Relaxed crystal structures

CsYZnS3 (Cmcm), relaxed in r2SCAN+rVV10:
{"group": "Cmcm", "cell": {"a": 3.989, "b": 15.263, "c": 10.53}, "sites": [["Cs", "4c", 0, 0.2611, 0.25], ["Y", "4a", 0, 0, 0], ["Zn", "4c", 0, 0.5411, 0.25], ["S", "4c", 0, 0.9499, 0.25], ["S", "8f", 0, 0.384, 0.5605]]}

RbZnScS3 (Cmcm), relaxed in r2SCAN+rVV10:
{"group": "Cmcm", "cell": {"a": 3.812, "b": 14.544, "c": 10.035}, "sites": [["Rb", "4c", 0, 0.2578, 0.25], ["Sc", "4a", 0, 0, 0], ["Zn", "4c", 0, 0.5391, 0.25], ["S", "4c", 0, 0.9436, 0.25], ["S", "8f", 0, 0.3833, 0.5523]]}

RbLaCdS3 (Cmcm), relaxed in r2SCAN+rVV10:
{"group": "Cmcm", "cell": {"a": 4.291, "b": 14.434, "c": 11.191}, "sites": [["Rb", "4c", 0, 0.2577, 0.25], ["La", "4a", 0, 0, 0], ["Cd", "4c", 0, 0.5388, 0.25], ["S", "4c", 0, 0.9366, 0.25], ["S", "8f", 0, 0.3731, 0.5592]]}

RbLuZnS3 (Cmcm), relaxed in r2SCAN+rVV10:
{"group": "Cmcm", "cell": {"a": 3.906, "b": 14.528, "c": 10.301}, "sites": [["Rb", "4c", 0, 0.259, 0.25], ["Lu", "4a", 0, 0, 0], ["Zn", "4c", 0, 0.5406, 0.25], ["S", "4c", 0, 0.9442, 0.25], ["S", "8f", 0, 0.3799, 0.5579]]}

CsLuZnS3 (Cmcm), relaxed in r2SCAN+rVV10:
{"group": "Cmcm", "cell": {"a": 3.92, "b": 15.291, "c": 10.332}, "sites": [["Cs", "4c", 0, 0.2607, 0.25], ["Lu", "4a", 0, 0, 0], ["Zn", "4c", 0, 0.5411, 0.25], ["S", "4c", 0, 0.9498, 0.25], ["S", "8f", 0, 0.3857, 0.5561]]}
